Relaxed crystal structures

HfMn6Si6 (P6/mmm), relaxed in r2SCAN:
{"group": "P6/mmm", "cell": {"a": 4.96, "c": 7.856}, "sites": [["Hf", "1a", 0, 0, 0], ["Mn", "6i", 0.5, 0, 0.2492], ["Si", "2c", "1/3", "2/3", 0], ["Si", "2d", "1/3", "2/3", 0.5], ["Si", "2e", 0, 0, 0.3453]]}

U2Re3Si5 (P4/mnc), relaxed in r2SCAN:
{"group": "P4/mnc", "cell": {"a": 11.01, "c": 5.451}, "sites": [["U", "8h", 0.0734, 0.2358, 0], ["Re", "4d", 0, 0.5, 0.25], ["Re", "8h", 0.3564, 0.6234, 0], ["Si", "4e", 0, 0, 0.2407], ["Si", "8g", 0.1729, 0.6729, 0.25], ["Si", "8h", 0.1857, 0.4748, 0]]}

Y2Re3Si5 (P4/mnc), relaxed in r2SCAN:
{"group": "P4/mnc", "cell": {"a": 10.949, "c": 5.518}, "sites": [["Y", "8h", 0.0782, 0.2376, 0], ["Re", "4d", 0, 0.5, 0.25], ["Re", "8h", 0.3525, 0.6245, 0], ["Si", "4e", 0, 0, 0.2485], ["Si", "8g", 0.172, 0.672, 0.25], ["Si", "8h", 0.1858, 0.4738, 0]]}
